Relaxed structures from a DFT study of these cases:
- an O vacancy with added N near the interface of amorphous Al2O3 on amorphous InGa3Zn2O8
- an O vacancy near the interface of amorphous Al2O3 on amorphous InGa3Zn2O8

They can include metastable forms and reference structures, such as a clean host or a free molecule. Learned potentials proposed many of the starting structures, and made any amorphous part.

A periodic cell (Al52Ga30In10NO157Zn20, charge +3, net moment 2 μB), relaxed in r2SCAN:
270
Lattice="11 0 0 0 11 0 0 0 25.3497" pbc="T T T"
Ga 8.405 3.834 0.166
O 7.901 9.376 0.257
O 0.339 9.906 0.307
In 2.563 3.907 0.451
Zn 7.6 0.34 0.7
Zn 3.642 0.635 0.701
O 5.629 7.195 0.759
Ga 9.64 9.09 0.918
Ga 5.589 5.229 0.973
O 9.02 5.396 1.07
Ga 3.511 7.341 1.058
O 5.834 3.178 1.227
O 3.733 5.454 1.229
In 0.025 6.178 1.178
O 1.571 7.714 1.226
O 9.063 2.724 1.516
Zn 0.001 2.884 1.639
O 3.052 2.272 1.681
O 0.461 1.007 1.757
O 3.393 10.047 1.764
Zn 1.534 9.677 1.907
O 6.329 0.332 2.177
O 9.064 10.534 2.151
O 0.864 4.481 2.281
O 9.914 7.762 2.289
Ga 6.055 2.064 2.632
Zn 8.34 6.356 2.635
O 6.075 5.487 2.819
O 4.006 7.776 2.888
Ga 10.396 0.365 3.114
O 7.338 7.932 3.139
Zn 8.768 3.528 3.178
Ga 5.702 7.241 3.44
In 7.363 9.964 3.409
Ga 2.852 1.961 3.451
Ga 3.947 9.816 3.501
O 0.461 9.818 3.601
Zn 4.775 4.538 3.83
O 4.675 2.514 3.896
O 1.022 6.746 3.947
Ga 10.749 8.075 3.905
O 7.313 2.413 3.96
Ga 1.325 4.84 4.026
O 8.912 5.15 4.105
O 2.939 0.306 4.153
O 10.016 1.783 4.261
Zn 2.844 7.164 4.447
O 5.536 9.746 4.423
O 1.776 2.939 4.544
O 3.176 5.212 4.734
O 8.586 10.627 4.999
Zn 1.704 10.267 5.147
Ga 8.319 1.46 5.227
O 3.128 8.904 5.172
O 5.39 7.191 5.321
Ga 5.518 2.466 5.594
O 5.973 4.284 5.553
O 10.045 8.008 5.575
Zn 10.808 2.868 5.712
O 0.557 4.7 5.759
In 8.017 4.861 5.929
Ga 4.88 8.884 6.054
O 6.707 1.256 6.3
O 8.854 2.858 6.447
Zn 4.902 5.752 6.414
Zn 10.831 6.368 6.437
In 2.436 3.902 6.492
In 8.976 9.419 6.663
O 0.583 10.328 6.667
O 4.056 2.537 6.766
O 4.669 10.484 7.084
O 6.968 9.032 7.246
O 9.239 5.768 7.29
O 0.927 2.549 7.422
O 1.335 7.116 7.407
Ga 6.457 10.83 7.62
Zn 1.408 0.691 7.672
O 6.685 5.467 7.741
Ga 0.808 8.801 7.739
O 3.617 5.19 7.762
O 4.342 8.018 7.88
O 8.492 0.195 8.093
In 7.896 2.372 8.346
Ga 4.33 1.834 8.427
O 10.061 8.933 8.444
N 6.557 4.319 8.453
Zn 2.799 6.931 8.696
Ga 3.86 9.799 8.676
O 3.016 0.656 8.811
O 6.049 1.312 8.819
In 6.151 7.843 9
O 2.055 9.338 8.953
Ga 4.813 4.697 9.149
Zn 9.192 5.362 9.107
Ga 0.226 2.812 9.156
O 9.485 3.394 9.425
O 0.094 0.918 9.567
O 5.54 9.806 9.656
Ga 9.42 0.028 9.755
O 4.209 3.105 9.784
O 1.49 3.974 9.833
O 7.88 7.139 9.874
O 4.887 6.288 10.002
Ga 9.514 8.017 9.95
O 10.358 6.439 10.232
Zn 1.771 10.994 10.274
O 8.138 1.183 10.535
Zn 6.233 0.396 10.653
O 2.341 6.938 10.737
Ga 2.812 3.246 10.958
O 9.657 9.583 10.978
In 0.825 5.467 11.263
O 2.959 9.861 11.287
O 2.219 1.62 11.491
In 9.094 2.683 11.699
Zn 7.637 6.342 11.749
Ga 4.182 6.472 11.748
O 10.889 3.662 12.039
O 3.381 4.666 12.028
Ga 2.151 8.408 11.966
O 5.188 1.123 12.099
O 8.071 4.518 12.098
O 5.897 7.083 12.294
Zn 3.597 0.176 12.547
O 10.174 1.083 12.797
Ga 9.745 9.143 12.841
Ga 0.96 1.414 12.864
O 8.372 7.898 12.891
O 0.523 8.33 12.928
O 3.374 7.548 13.084
O 0.738 5.66 13.339
Ga 6.104 1.929 13.44
Ga 6.616 8.321 13.51
O 1.888 10.954 13.522
O 7.955 2.177 13.613
O 5.916 3.745 13.672
Al 0.114 4.087 13.831
Al 7.763 4.145 13.817
Zn 4.047 4.201 13.759
O 6.5 10.117 13.77
O 1.312 2.77 13.991
Al 0.706 7.112 14.273
O 9.672 10.061 14.423
Ga 9.365 0.987 14.584
O 9.484 4.082 14.56
O 7.451 5.66 14.77
Al 3.708 7.56 14.907
O 4.155 5.752 15.024
O 5.472 1.413 15.141
O 5.75 7.658 15.092
O 3.392 9.366 15.136
Al 2.005 10.482 15.192
O 10.3 7.321 15.27
Al 6.433 10.896 15.326
O 2.044 6.886 15.351
O 3.252 3.472 15.498
Al 5.84 5.833 15.627
Al 8.753 6.524 15.698
O 10.516 1.946 15.845
Al 1.465 2.537 15.79
O 0.785 4.315 15.831
Al 2.484 5.175 15.845
O 8.036 0.419 15.908
Al 9.939 9.027 15.904
O 2.292 0.986 16.038
O 8.279 8.251 16.091
O 0.66 9.671 16.058
Al 4.767 2.76 16.17
Al 9.83 3.618 16.357
O 5.817 4.175 16.483
O 5.761 9.842 16.545
Al 6.619 8.254 16.742
Al 4.096 9.411 16.78
O 8.137 2.922 16.945
O 9.032 5.241 16.922
O 4.071 7.682 16.992
O 6.717 6.412 17.18
Al 7.351 4.47 17.354
Al 8.024 1.262 17.477
O 2.592 5.328 17.593
O 4.349 1.994 17.661
O 2.912 10.233 17.665
O 1.586 2.596 17.755
Al 1.161 9.651 17.792
Al 2.73 1.069 17.911
Al 2.911 7 18.121
O 10.387 3.519 18.193
O 10.254 9.138 18.156
O 6.601 0.667 18.339
O 1.45 7.978 18.261
Al 1.26 4.344 18.358
O 9.427 0.859 18.488
Al 10.984 1.844 18.548
O 6.941 8.573 18.472
O 0.954 0.247 18.597
O 0.208 5.744 18.728
Al 7.326 6.869 18.938
Al 10.802 7.465 18.915
Al 9.522 5.055 18.993
O 7.593 4.806 19.083
O 9.08 6.883 19.142
Al 5.195 1.61 19.197
Al 6.464 10.101 19.377
Al 9.535 10.297 19.365
O 4.809 9.382 19.647
O 3.448 0.995 19.671
O 3.575 6.825 19.723
O 2.021 4.22 20.039
O 6.027 2.941 20.139
O 6.05 6.463 20.101
O 8.04 10.13 20.247
O 0.545 1.933 20.265
Al 1.09 0.186 20.482
Al 6.217 4.726 20.53
O 5.748 0.486 20.617
Al 5 7.858 20.631
O 2.232 9.787 20.611
O 9.823 4.643 20.722
Al 3.05 5.505 20.722
O 0.252 7.541 20.72
Al 3.919 10.554 20.67
O 10.559 10.305 20.78
Al 1.465 3.022 21.238
O 4.432 4.642 21.404
Al 6.616 1.819 21.48
Al 0.068 5.716 21.577
Al 1.889 8.278 21.588
O 6.332 8.594 21.625
O 1.794 6.357 21.707
O 8.311 2.298 21.944
O 3.694 8.145 21.915
Al 7.701 9.567 21.902
O 7.248 4.869 22.042
Al 8.861 4.091 22.124
O 1.108 0.438 22.283
O 2.815 2.441 22.267
O 0.642 4.066 22.376
O 4.022 10.913 22.498
Al 10.727 10.202 22.613
Al 4.228 3.426 22.687
O 9.207 9.059 22.716
O 9.897 6.06 22.812
O 7.19 0.088 22.86
O 5.711 2.477 22.854
Al 2.598 0.82 23.059
O 0.951 8.87 23.057
Al 8.529 1.326 23.45
Al 6.678 5.773 23.471
O 5.094 6.362 23.483
Al 4.334 7.896 23.517
Al 9.34 7.49 23.575
Al 5.474 10.791 23.551
O 10.04 0.465 23.888
O 9.374 3.708 23.866
Al 0.137 3.97 24.037
O 7.673 7.124 24.072
O 5.484 9.138 24.177
O 4.133 3.511 24.448
O 2.204 0.529 24.714
O 2.999 8.001 24.666
O 7.602 1.929 24.846
Al 5.771 2.602 24.78
O 6.733 4.57 24.837
Al 1.191 8.409 24.807
O 5.202 0.868 24.916
O 0.613 2.596 25.047
O 1.031 5.167 24.961
O 10.394 7.728 24.988
Al 6.678 8.206 25.106
Al 0.5 0.753 25.235

A periodic cell (Al52Ga30In10NO157Zn20, net moment 1 μB), relaxed in r2SCAN:
270
Lattice="11 0 0 0 11 0 0 0 25.3497" pbc="T T T"
Ga 8.392 3.868 0.189
O 7.902 9.371 0.23
O 0.335 9.898 0.283
In 2.553 3.904 0.44
Zn 7.62 0.339 0.684
Zn 3.639 0.643 0.695
O 5.63 7.198 0.726
Ga 9.637 9.078 0.904
Ga 5.576 5.233 0.965
Ga 3.498 7.353 1.034
O 8.998 5.435 1.073
O 5.831 3.184 1.214
O 3.722 5.468 1.174
In 0.021 6.179 1.194
O 1.56 7.711 1.19
O 9.049 2.768 1.54
O 0.443 0.991 1.747
O 3.055 2.282 1.678
Zn 10.99 2.872 1.669
O 3.369 10.051 1.739
Zn 1.512 9.663 1.901
O 6.325 0.34 2.14
O 9.06 10.54 2.117
O 0.853 4.479 2.29
O 9.918 7.771 2.295
Ga 6.051 2.067 2.621
Zn 8.337 6.372 2.663
O 6.055 5.495 2.804
O 3.989 7.787 2.849
Ga 10.383 0.351 3.122
O 7.318 7.956 3.098
Zn 8.765 3.549 3.23
Ga 5.684 7.259 3.399
In 7.362 9.986 3.398
Ga 2.858 1.993 3.458
Ga 3.92 9.824 3.48
O 0.45 9.807 3.6
O 7.311 2.392 3.94
O 4.686 2.519 3.899
Zn 4.815 4.552 3.897
O 1.06 6.763 3.893
Ga 10.753 8.053 3.932
Ga 1.338 4.859 4.035
O 2.912 0.321 4.116
O 8.863 5.184 4.144
O 10.03 1.813 4.222
O 5.526 9.777 4.375
O 1.774 2.958 4.547
Zn 2.876 7.167 4.48
O 3.177 5.215 4.723
O 8.64 10.641 4.95
O 3.129 8.939 5.135
Zn 1.696 10.293 5.149
Ga 8.34 1.471 5.212
O 5.323 7.205 5.257
Ga 5.531 2.452 5.609
O 6.004 4.268 5.585
O 10.022 7.961 5.588
Zn 10.831 2.886 5.711
O 0.569 4.732 5.764
In 8.005 4.948 6.017
Ga 4.912 8.926 6.024
O 6.747 1.262 6.317
O 8.883 2.88 6.395
In 2.453 3.94 6.529
Zn 4.973 5.783 6.452
Zn 10.813 6.345 6.566
In 8.993 9.445 6.659
O 0.565 10.326 6.661
O 4.059 2.538 6.757
O 4.675 10.544 7.028
O 6.938 9.055 7.115
O 0.928 2.548 7.417
O 9.281 5.666 7.428
O 1.388 7.11 7.397
Zn 1.415 0.682 7.695
O 6.606 5.855 7.688
Ga 0.833 8.788 7.731
Ga 6.453 10.824 7.691
O 3.685 5.184 7.789
O 4.309 8.068 7.817
O 8.483 0.156 8.13
In 7.867 2.443 8.247
Ga 4.354 1.909 8.45
O 10.08 8.836 8.412
N 6.832 4.636 8.646
Ga 3.862 9.845 8.603
Zn 2.839 6.883 8.733
O 3.051 0.714 8.829
O 6.082 1.388 8.835
In 6.155 7.824 8.85
O 2.062 9.423 8.908
Ga 0.193 2.798 9.142
Ga 5.008 4.781 9.146
Zn 8.711 5.274 9.22
O 9.436 3.265 9.48
O 5.588 9.874 9.515
O 0.108 0.897 9.581
Ga 9.42 0.014 9.797
O 4.279 3.211 9.777
O 1.461 3.972 9.827
Ga 9.505 7.985 9.934
O 4.732 6.4 10.005
O 7.768 7.399 9.998
Zn 1.787 0.001 10.278
O 10.008 6.286 10.37
O 2.046 6.959 10.649
Zn 6.258 0.374 10.652
O 8.133 1.032 10.687
Ga 2.843 3.315 10.914
O 9.787 9.539 10.981
In 0.667 5.445 11.208
O 2.945 9.837 11.293
O 2.278 1.672 11.487
In 9.085 2.629 11.691
Zn 7.797 6.349 11.746
Ga 4.34 6.412 11.826
Ga 2.135 8.342 11.902
O 3.445 4.683 12.048
O 5.211 1.089 12.114
O 10.897 3.591 12.061
O 8.093 4.484 12.126
O 6.016 6.953 12.4
Zn 3.591 0.178 12.518
O 10.207 1.058 12.828
Ga 0.984 1.466 12.828
Ga 9.809 9.155 12.847
O 3.425 7.528 13.014
O 8.455 7.88 12.959
O 0.574 8.352 12.993
O 0.659 5.663 13.313
Ga 6.129 1.894 13.449
O 1.907 0.004 13.522
Ga 6.698 8.276 13.547
O 7.974 2.149 13.652
O 5.933 3.708 13.704
Al 0.118 4.077 13.834
Zn 4.055 4.146 13.769
Al 7.78 4.118 13.835
O 6.535 10.073 13.791
O 1.335 2.782 14.009
Al 0.694 7.093 14.28
O 9.687 10.041 14.457
Ga 9.397 0.96 14.598
O 9.499 4.058 14.586
O 7.47 5.636 14.796
Al 3.724 7.539 14.854
O 4.177 5.734 15.011
O 5.756 7.639 15.104
O 3.391 9.336 15.124
O 5.492 1.384 15.159
Al 2.015 10.481 15.173
O 2.072 6.856 15.302
O 10.325 7.302 15.331
Al 6.457 10.867 15.336
O 3.279 3.454 15.514
Al 5.853 5.815 15.632
Al 8.767 6.512 15.723
Al 1.483 2.532 15.801
O 0.816 4.313 15.843
O 8.053 0.394 15.927
O 10.539 1.932 15.87
Al 2.511 5.164 15.851
O 2.309 0.977 16.045
Al 9.957 9.013 15.951
O 8.276 8.235 16.1
O 0.686 9.669 16.056
Al 4.789 2.733 16.184
Al 9.834 3.596 16.372
O 5.822 4.158 16.498
O 5.759 9.821 16.544
Al 6.613 8.234 16.754
Al 4.096 9.381 16.77
O 9.025 5.212 16.932
O 8.134 2.901 16.956
O 4.085 7.662 17.019
O 6.716 6.396 17.189
Al 7.354 4.451 17.368
Al 8.027 1.242 17.488
O 2.633 5.318 17.597
O 4.364 1.98 17.681
O 2.934 10.226 17.661
O 1.61 2.599 17.763
Al 1.184 9.644 17.788
Al 2.744 1.056 17.919
O 10.263 9.144 18.128
O 10.392 3.501 18.19
Al 2.921 6.987 18.152
O 1.472 7.98 18.248
O 6.603 0.642 18.34
Al 1.273 4.359 18.355
O 9.438 0.854 18.487
Al 10.998 1.839 18.538
O 6.93 8.56 18.48
O 0.969 0.246 18.583
O 0.206 5.756 18.596
Al 7.332 6.858 18.943
Al 9.547 5.082 18.953
Al 10.829 7.461 18.972
O 7.594 4.8 19.09
O 9.077 6.888 19.095
Al 5.207 1.581 19.222
Al 6.462 10.084 19.399
Al 9.549 10.289 19.354
O 4.801 9.373 19.637
O 3.461 0.962 19.684
O 3.548 6.813 19.773
O 6.052 2.925 20.135
O 1.994 4.261 20.064
O 6.048 6.457 20.102
O 0.566 1.93 20.249
O 8.055 10.121 20.23
Al 1.09 0.182 20.478
Al 6.237 4.714 20.531
O 5.786 0.476 20.627
Al 4.997 7.853 20.631
O 2.193 9.758 20.589
O 9.883 4.715 20.673
O 0.271 7.514 20.692
Al 3.871 10.49 20.678
Al 3.042 5.512 20.826
O 10.538 10.361 20.781
Al 1.427 3.044 21.243
O 4.467 4.617 21.394
Al 6.666 1.82 21.481
Al 0.143 5.835 21.543
Al 1.827 8.166 21.533
O 6.349 8.62 21.588
O 8.351 2.352 21.941
O 1.9 6.269 21.928
O 3.693 8.213 21.886
Al 7.717 9.59 21.892
O 7.286 4.888 22.032
Al 8.966 4.21 22.129
O 1.119 0.431 22.277
O 2.798 2.462 22.261
O 0.536 4.003 22.381
O 4.02 10.933 22.486
Al 10.736 10.194 22.595
Al 4.236 3.412 22.672
O 9.206 9.064 22.716
O 7.214 0.123 22.842
O 5.724 2.471 22.845
O 9.877 6.026 22.781
O 0.937 8.852 23.038
Al 2.597 0.835 23.051
Al 8.57 1.398 23.448
Al 6.675 5.777 23.448
O 5.103 6.401 23.425
Al 9.346 7.479 23.546
Al 4.317 7.923 23.484
Al 5.486 10.817 23.522
O 10.054 0.484 23.883
O 9.36 3.712 23.904
O 7.676 7.124 24.044
Al 0.126 3.96 24.054
O 5.494 9.155 24.14
O 4.133 3.506 24.433
O 2.203 0.544 24.706
O 3.005 8.032 24.653
O 7.603 1.935 24.848
Al 5.777 2.605 24.771
O 6.718 4.583 24.824
Al 1.185 8.4 24.778
O 5.193 0.876 24.897
O 1.013 5.163 24.968
O 10.385 7.712 24.971
O 0.613 2.595 25.067
Al 6.677 8.209 25.073
Al 0.496 0.75 25.232

A periodic cell (Al52Ga30In10NO157Zn20, charge +1, net moment 2 μB), relaxed in r2SCAN:
270
Lattice="11 0 0 0 11 0 0 0 25.3497" pbc="T T T"
Ga 8.361 3.889 0.222
O 7.867 9.375 0.225
O 0.28 9.898 0.284
In 2.509 3.895 0.431
Zn 7.576 0.334 0.722
Zn 3.593 0.675 0.69
O 5.595 7.179 0.705
Ga 9.583 9.083 0.931
Ga 5.535 5.223 0.966
Ga 3.424 7.329 1.014
O 8.938 5.453 1.147
O 5.782 3.192 1.211
O 3.676 5.458 1.169
In 10.973 6.179 1.247
O 1.506 7.717 1.202
O 8.983 2.808 1.602
O 2.983 2.291 1.684
Zn 10.93 2.861 1.698
O 3.288 10.096 1.732
O 0.364 0.978 1.762
Zn 1.437 9.694 1.906
O 8.983 10.547 2.136
O 6.273 0.35 2.179
O 0.773 4.463 2.336
O 9.86 7.784 2.33
Ga 6.03 2.091 2.622
Zn 8.288 6.4 2.748
O 6 5.509 2.801
O 3.924 7.81 2.787
O 7.245 7.996 3.079
Ga 10.292 0.366 3.156
Zn 8.694 3.668 3.261
Ga 5.614 7.284 3.341
Ga 2.811 2.011 3.465
Ga 3.845 9.862 3.455
In 7.284 10.008 3.468
O 0.371 9.816 3.606
O 4.64 2.534 3.872
O 7.278 2.452 3.938
Zn 4.76 4.568 3.894
O 0.948 6.717 3.892
Ga 10.697 8.059 3.967
O 2.851 0.342 4.134
Ga 1.26 4.817 4.087
O 10.015 1.849 4.266
O 8.732 5.239 4.284
Zn 2.791 7.139 4.338
O 5.416 9.767 4.395
O 1.744 2.952 4.591
O 3.108 5.211 4.699
O 8.658 10.675 4.928
O 2.955 8.915 5.047
Zn 1.595 10.338 5.133
Ga 8.315 1.519 5.198
O 5.17 7.226 5.171
Ga 5.487 2.45 5.571
O 5.904 4.263 5.608
O 10.02 7.98 5.649
Zn 10.734 2.884 5.842
O 0.519 4.702 5.842
Ga 4.628 8.861 5.98
O 6.665 1.159 6.131
In 7.825 4.971 6.173
Zn 4.809 5.848 6.394
O 8.782 2.869 6.468
In 2.444 3.867 6.545
Zn 10.751 6.329 6.603
O 4.052 2.453 6.75
In 9.127 9.58 6.699
O 0.54 10.293 6.691
O 4.546 10.457 6.995
O 7.094 9.167 7.21
O 0.967 2.455 7.441
Ga 6.321 10.818 7.407
O 9.197 5.694 7.49
O 1.344 7.051 7.46
O 6.327 5.997 7.638
Zn 1.503 0.579 7.765
O 3.651 5.11 7.762
O 4.233 8.049 7.783
Ga 0.853 8.743 7.768
O 8.85 0.263 8.086
In 8.052 2.237 8.445
Ga 4.441 1.92 8.462
O 10.116 8.835 8.468
O 6.126 1.18 8.713
Zn 2.882 6.743 8.726
Ga 3.87 9.793 8.675
In 6.195 7.831 8.777
O 3.145 0.733 8.892
O 2.035 9.525 8.887
Ga 5.34 4.868 8.953
N 7.123 4.105 9.064
Ga 0.382 2.74 9.212
Zn 8.808 5.153 9.293
O 9.666 3.225 9.544
O 5.506 9.717 9.619
O 0.256 0.874 9.702
O 4.485 3.29 9.685
O 1.619 3.962 9.824
Ga 9.585 10.958 9.8
Ga 9.517 7.926 9.939
O 4.812 6.354 9.96
O 7.795 7.329 9.983
O 10.098 6.239 10.34
Zn 1.911 0.041 10.364
Zn 6.306 0.252 10.572
O 8.209 1.027 10.569
O 2.095 6.943 10.625
Ga 3.068 3.341 10.845
O 9.808 9.493 10.992
In 0.759 5.399 11.204
O 3.013 9.805 11.302
O 2.442 1.739 11.509
In 9.172 2.597 11.683
Zn 7.827 6.315 11.736
Ga 4.421 6.385 11.772
Ga 2.193 8.31 11.895
O 3.527 4.684 12.044
O 5.315 1.036 12.053
O 0.005 3.545 12.066
O 8.202 4.464 12.123
O 6.073 6.911 12.407
Zn 3.681 0.164 12.518
O 10.291 1.05 12.81
Ga 1.067 1.536 12.784
Ga 9.858 9.123 12.85
O 3.488 7.488 12.98
O 8.509 7.846 12.955
O 0.634 8.345 12.995
O 0.679 5.657 13.305
Ga 6.19 1.871 13.399
O 1.97 0.043 13.484
Ga 6.749 8.25 13.532
O 8.037 2.119 13.616
O 5.993 3.684 13.661
Al 0.163 4.07 13.838
Zn 4.114 4.136 13.767
Al 7.835 4.098 13.82
O 6.582 10.046 13.768
O 1.375 2.787 14.039
Al 0.731 7.082 14.28
O 9.725 10.03 14.445
Ga 9.455 0.947 14.58
O 9.545 4.033 14.586
O 7.513 5.615 14.784
Al 3.764 7.515 14.813
O 4.218 5.715 15.008
O 5.532 1.369 15.111
O 5.786 7.625 15.086
O 3.404 9.317 15.087
Al 2.033 10.479 15.125
O 2.117 6.834 15.287
O 10.361 7.294 15.334
Al 6.498 10.853 15.306
O 3.322 3.44 15.512
Al 5.894 5.799 15.615
Al 8.8 6.502 15.715
Al 1.519 2.513 15.814
O 8.089 0.383 15.909
O 10.573 1.911 15.881
O 0.852 4.302 15.879
Al 2.558 5.147 15.854
Al 9.983 9.006 15.949
O 2.34 0.95 16.041
O 0.719 9.663 16.038
O 8.299 8.223 16.085
Al 4.831 2.708 16.16
Al 9.87 3.582 16.372
O 5.863 4.136 16.472
O 5.781 9.819 16.516
Al 6.627 8.224 16.729
Al 4.114 9.375 16.724
O 9.054 5.201 16.93
O 8.17 2.888 16.953
O 4.12 7.663 17.019
O 6.739 6.384 17.175
Al 7.382 4.436 17.355
Al 8.059 1.226 17.469
O 2.66 5.312 17.603
O 4.4 1.96 17.659
O 2.98 10.205 17.668
O 1.64 2.576 17.764
Al 1.221 9.637 17.767
Al 2.778 1.038 17.91
Al 2.948 6.986 18.139
O 10.274 9.13 18.105
O 10.421 3.488 18.193
O 1.489 7.972 18.24
O 6.631 0.637 18.329
Al 1.283 4.344 18.331
O 9.452 0.827 18.489
Al 0.019 1.815 18.528
O 6.938 8.557 18.458
O 0.994 0.224 18.581
O 0.22 5.747 18.606
Al 7.34 6.851 18.922
Al 10.84 7.456 18.944
Al 9.556 5.07 18.951
O 7.601 4.796 19.081
O 9.088 6.882 19.088
Al 5.229 1.582 19.208
Al 9.545 10.256 19.346
Al 6.477 10.089 19.358
O 3.493 0.959 19.67
O 4.841 9.359 19.69
O 3.555 6.807 19.772
O 6.054 2.929 20.133
O 1.976 4.248 20.062
O 6.06 6.461 20.096
O 0.562 1.908 20.247
O 8.044 10.072 20.236
Al 1.082 0.161 20.474
Al 6.242 4.715 20.521
O 5.805 0.477 20.622
Al 4.977 7.819 20.642
O 2.211 9.757 20.599
O 9.87 4.704 20.677
O 0.272 7.51 20.679
Al 3.888 10.507 20.683
Al 3.03 5.495 20.805
O 10.536 10.324 20.773
Al 1.398 3.037 21.245
O 4.457 4.616 21.392
Al 6.655 1.831 21.484
Al 0.121 5.821 21.541
Al 1.823 8.174 21.542
O 6.338 8.579 21.646
O 1.88 6.267 21.901
O 3.68 8.188 21.9
Al 7.706 9.589 21.911
O 8.337 2.348 21.969
O 7.273 4.885 22.032
Al 8.951 4.203 22.141
O 1.1 0.413 22.274
O 2.775 2.453 22.256
O 0.512 3.997 22.397
O 4.009 10.936 22.493
Al 10.719 10.19 22.598
Al 4.214 3.403 22.667
O 9.191 9.063 22.727
O 5.704 2.465 22.849
O 9.864 6.04 22.773
O 7.193 0.108 22.86
O 0.909 8.836 23.043
Al 2.571 0.829 23.052
O 5.091 6.404 23.415
Al 8.534 1.375 23.469
Al 6.665 5.768 23.451
Al 4.287 7.922 23.505
Al 5.464 10.822 23.543
Al 9.327 7.479 23.558
O 10.032 0.485 23.881
O 9.324 3.757 23.935
O 7.656 7.119 24.047
Al 0.09 3.972 24.074
O 5.467 9.151 24.145
O 4.102 3.506 24.428
O 2.157 0.555 24.705
O 2.957 8.015 24.651
Al 5.755 2.609 24.774
O 6.689 4.579 24.827
Al 1.128 8.392 24.792
O 5.165 0.88 24.914
O 7.581 1.926 24.871
O 0.968 5.173 25.001
O 10.342 7.704 24.997
O 0.565 2.602 25.09
Al 6.656 8.201 25.079
Al 0.449 0.754 25.24
